Relaxed structures: Zr5N4

Hydrostatic pressure was applied to Zr5N4. The atoms and the lattice relaxed at each pressure.

Zr5N4 (R-3m), relaxed in PBEsol (Quantum ESPRESSO):
{"group": "R-3m", "cell": {"a": 3.217, "c": 39.489}, "sites": [["N", "6c", 0, 0, 0.0996], ["N", "6c", 0, 0, 0.3001], ["Zr", "3a", 0, 0, 0], ["Zr", "6c", 0, 0, 0.2012], ["Zr", "6c", 0, 0, 0.4007]]}

Zr5N4 (R-3m), at 5 GPa, relaxed in r2SCAN (VASP):
{"group": "R-3m", "cell": {"a": 3.218, "c": 39.587}, "sites": [["N", "6c", 0, 0, 0.0992], ["N", "6c", 0, 0, 0.3], ["Zr", "3a", 0, 0, 0], ["Zr", "6c", 0, 0, 0.2004], ["Zr", "6c", 0, 0, 0.4009]]}

Zr5N4 (R-3m), at 5 GPa, relaxed in PBEsol (Quantum ESPRESSO):
{"group": "R-3m", "cell": {"a": 3.194, "c": 39.202}, "sites": [["N", "6c", 0, 0, 0.0999], ["N", "6c", 0, 0, 0.3], ["Zr", "3a", 0, 0, 0], ["Zr", "6c", 0, 0, 0.2007], ["Zr", "6c", 0, 0, 0.4009]]}

Zr5N4 (R-3m), at 10 GPa, relaxed in r2SCAN (VASP):
{"group": "R-3m", "cell": {"a": 3.196, "c": 39.325}, "sites": [["N", "6c", 0, 0, 0.0994], ["N", "6c", 0, 0, 0.2999], ["Zr", "3a", 0, 0, 0], ["Zr", "6c", 0, 0, 0.2001], ["Zr", "6c", 0, 0, 0.401]]}

Zr5N4 (R-3m), at 10 GPa, relaxed in PBEsol (Quantum ESPRESSO):
{"group": "R-3m", "cell": {"a": 3.173, "c": 38.944}, "sites": [["N", "6c", 0, 0, 0.1001], ["N", "6c", 0, 0, 0.2999], ["Zr", "3a", 0, 0, 0], ["Zr", "6c", 0, 0, 0.2004], ["Zr", "6c", 0, 0, 0.401]]}

Zr5N4 (R-3m), at 15 GPa, relaxed in r2SCAN (VASP):
{"group": "R-3m", "cell": {"a": 3.176, "c": 39.086}, "sites": [["N", "6c", 0, 0, 0.0996], ["N", "6c", 0, 0, 0.2998], ["Zr", "3a", 0, 0, 0], ["Zr", "6c", 0, 0, 0.1998], ["Zr", "6c", 0, 0, 0.4011]]}

Zr5N4 (R-3m), at 15 GPa, relaxed in PBEsol (Quantum ESPRESSO):
{"group": "R-3m", "cell": {"a": 3.153, "c": 38.709}, "sites": [["N", "6c", 0, 0, 0.1003], ["N", "6c", 0, 0, 0.2998], ["Zr", "3a", 0, 0, 0], ["Zr", "6c", 0, 0, 0.2001], ["Zr", "6c", 0, 0, 0.4011]]}
